Relaxed structures from a DFT study of these cases:
- dimethylbis(methylcyclopentadienyl)hafnium adsorbed on a full inhibitor layer of aniline (bound by aniline + OH* → C6H6N* + H2O; 4.2 per nm²) on amorphous HfO2 with 6.7 OH per nm²
- the reaction [C6H6N]* + Hf(MeCp)2Me2 → Me* + [C6H6N]Hf(MeCp)2Me (Hf(MeCp)2Me2 = dimethylbis(methylcyclopentadienyl)hafnium) at a full inhibitor layer of aniline (bound by aniline + OH* → C6H6N* + H2O; 4.2 per nm²) on amorphous HfO2 with 6.7 OH per nm²
- the reaction O-H* + Hf(MeCp)2Me2 → O-Hf(MeCp)2Me* + CH4 (Hf(MeCp)2Me2 = dimethylbis(methylcyclopentadienyl)hafnium) at a full inhibitor layer of aniline (bound by aniline + OH* → C6H6N* + H2O; 4.2 per nm²) on amorphous HfO2 with 6.7 OH per nm²
- the reaction O-H* + Hf(MeCp)2Me2 → O-Hf(MeCp)Me2* + MeCpH (Hf(MeCp)2Me2 = dimethylbis(methylcyclopentadienyl)hafnium) at a full inhibitor layer of aniline (bound by aniline + OH* → C6H6N* + H2O; 4.2 per nm²) on amorphous HfO2 with 6.7 OH per nm²
- dimethylbis(methylcyclopentadienyl)hafnium adsorbed on a full inhibitor layer of aniline (bound by aniline + OH* → C6H6N* + H2O; 4.2 per nm²), less one molecule per cell, on amorphous HfO2 with 6.7 OH per nm²
- the reaction [C6H6N]* + Hf(MeCp)2Me2 → Me* + [C6H6N]Hf(MeCp)2Me (Hf(MeCp)2Me2 = dimethylbis(methylcyclopentadienyl)hafnium) at a full inhibitor layer of aniline (bound by aniline + OH* → C6H6N* + H2O; 4.2 per nm²), less one molecule per cell, on amorphous HfO2 with 6.7 OH per nm²
- the reaction O-H* + Hf(MeCp)2Me2 → O-Hf(MeCp)2Me* + CH4 (Hf(MeCp)2Me2 = dimethylbis(methylcyclopentadienyl)hafnium) at a full inhibitor layer of aniline (bound by aniline + OH* → C6H6N* + H2O; 4.2 per nm²), less one molecule per cell, on amorphous HfO2 with 6.7 OH per nm²
- the reaction O-H* + Hf(MeCp)2Me2 → O-Hf(MeCp)Me2* + MeCpH (Hf(MeCp)2Me2 = dimethylbis(methylcyclopentadienyl)hafnium) at a full inhibitor layer of aniline (bound by aniline + OH* → C6H6N* + H2O; 4.2 per nm²), less one molecule per cell, on amorphous HfO2 with 6.7 OH per nm²

They can include metastable forms and reference structures, such as a clean host or a free molecule. Learned potentials proposed many of the starting structures, and made any amorphous part.

A slab (C19H31Hf28N3O59), relaxed in r2SCAN+rVV10 with the first 49 atoms held:
140
Lattice="11.0452 0 0 -0.3012 10.8186 0 0 0 32.5" pbc="T T F"
H 3.936 6.808 6
O 4.147 7.473 6.655
H 0.503 1.544 7.021
H 2.618 3.776 7.005
O 1.034 0.885 7.479
O 1.971 3.436 7.627
H 6.892 8.544 7.691
O 1.544 9.102 7.869
O 9.528 8.735 8.066
Hf 3.057 7.979 8.209
H 4.377 10.627 8.22
O 2.018 6.307 8.3
O 4.565 9.685 8.312
O 6.901 8.257 8.61
Hf -0.088 9.996 8.559
O 10.165 4.413 8.75
Hf 2.333 1.742 8.914
O 4.261 1.958 8.916
Hf 1.026 4.792 8.981
H 6.879 6.044 8.958
O 9.872 0.572 9.287
O 6.962 5.309 9.578
O 7.571 2.533 9.751
Hf 8.725 8.243 9.782
O 1.72 0.124 9.932
Hf 5.617 9.168 10.042
O 1.548 3.061 10.13
Hf 8.717 4.309 10.109
O 3.958 7.954 10.117
Hf 5.618 2.347 10.356
O 9.403 6.454 10.389
O 10.53 9.066 10.431
O 5.564 0.263 10.567
Hf 8.797 1.012 10.78
O 7.66 9.826 10.836
O 0.983 5.385 10.872
O 5.046 4.194 10.951
O 6.887 7.56 10.973
O 9.74 2.813 11.216
Hf 6.206 5.764 11.69
O 1.466 8.172 11.661
Hf 0.733 10.249 11.7
Hf -0.152 6.857 11.828
Hf 0.517 3.438 11.92
O 7.726 4.499 11.956
O 4.279 2.079 12.061
O 6.846 1.814 12.203
Hf 3.387 7.977 12.179
O 5.192 9.052 12.168
O 9.965 0.186 12.259
O 4.176 6.118 12.34
O 1.003 1.487 12.351
O 2.791 10.184 12.545
Hf 5.163 0.298 12.64
O 10.279 5.032 12.58
Hf 4.045 3.975 12.806
O 9.398 8.107 12.797
Hf 7.372 8.685 12.763
O 2.083 3.971 13.15
O 6.744 6.878 13.471
O 6.695 10.453 13.525
Hf 7.484 3.139 13.581
O 5.801 4.306 13.622
O 0.437 9.91 13.721
O 0.391 6.855 13.893
Hf 10.783 1.067 13.986
O -0.054 3.147 14.192
O 3.003 8.124 14.247
O 8.855 1.741 14.291
O 4.435 0.102 14.538
Hf 10.236 5.13 14.562
Hf 10.147 8.613 14.748
O 8.291 4.682 14.833
Hf 2.23 10.089 14.754
O 7.919 8.733 14.89
O 6.519 1.901 15
O 3.878 2.855 15.015
H 5.734 4.946 14.953
O 1.579 1.223 15.102
Hf 1.875 3.342 15.113
O 3.203 5.27 15.081
Hf 7.913 0.144 15.182
Hf 1.889 6.817 15.349
Hf 7.491 6.647 15.387
O 9.619 10.529 15.356
O 9.505 6.811 15.568
O 0.742 5.018 15.813
O 0.949 8.627 15.844
O 5.834 5.383 15.883
Hf 4.896 1.436 15.985
O 6.561 0.121 16.752
H 7.409 3.548 16.85
H 3.952 9.774 16.783
N 3.247 10.516 16.819
Hf 4.151 4.849 16.893
O 2.426 3.584 17.199
O 2.822 6.554 17.203
N 7.042 7.314 17.33
H 9.535 8.267 17.318
H 6.333 10.38 17.545
H 1.708 4.105 17.583
N 4.985 2.857 17.738
H 6.2 6.928 17.743
H 1.71 1.36 17.758
C 7.384 3.316 17.906
H 2.763 7.048 18.025
C 8.856 8.805 17.968
C 7.544 8.325 18.122
C 2.668 10.48 18.1
H 9.443 3.812 18.198
H 4.221 2.605 18.368
C 2.031 0.626 18.483
C 6.185 2.914 18.501
H 10.353 10.201 18.551
C 8.53 3.469 18.675
C 9.334 9.871 18.712
H 3.781 8.771 18.757
C 4.715 5.634 18.948
C 3.042 9.513 19.041
C 6.76 8.944 19.12
H 4.531 6.682 19.206
H 5.724 5.388 19.293
H 5.766 8.56 19.316
H 4.039 5.052 19.6
C 8.533 10.495 19.662
C 1.52 0.636 19.774
C 6.176 2.625 19.868
C 7.248 10.006 19.873
H 0.794 1.395 20.048
C 8.508 3.218 20.042
H 9.203 0.518 20.233
H 5.251 2.302 20.337
C 2.516 9.519 20.326
C 7.325 2.783 20.629
H 9.398 3.36 20.643
H 6.608 10.459 20.622
C 1.603 10.497 20.706
H 2.829 8.759 21.034
H 7.292 2.573 21.692
H 1.191 10.505 21.707

A molecule (C19H23HfN), relaxed in r2SCAN+rVV10:
44
C19H23HfN
N -1.299 0.183 -0.308
C -1.724 0.314 -1.607
C -3.084 0.213 -1.96
C -3.495 0.344 -3.276
C -2.573 0.579 -4.293
C -1.227 0.683 -3.961
C -0.805 0.554 -2.646
H -2.082 0.036 0.322
H -3.816 0.03 -1.179
H -4.55 0.26 -3.511
H -2.898 0.68 -5.32
H -0.492 0.869 -4.736
H 0.25 0.646 -2.408
Hf 0.518 0.002 0.712
C 0.562 2.466 1.341
C 1.688 1.896 1.992
C 1.938 1.87 3.463
C 2.564 1.443 0.983
C 1.985 1.732 -0.282
C 0.754 2.388 -0.052
H -0.305 2.875 1.838
H 2.562 1.023 3.75
H 1.007 1.813 4.026
H 2.458 2.781 3.773
H 3.517 0.962 1.149
H 2.425 1.522 -1.246
H 0.055 2.706 -0.81
C 0.977 -2.397 1.337
C 0.234 -2.466 0.136
C -1.128 -3.051 -0.04
C 1.031 -1.887 -0.882
C 2.261 -1.481 -0.316
C 2.228 -1.79 1.062
H 0.642 -2.746 2.302
H -1.723 -2.954 0.869
H -1.061 -4.117 -0.275
H -1.662 -2.561 -0.854
H 0.729 -1.766 -1.912
H 3.077 -1.011 -0.842
H 3.013 -1.602 1.779
C -0.49 -0.224 2.704
H 0.188 -0.463 3.529
H -1.03 0.686 2.987
H -1.218 -1.043 2.66
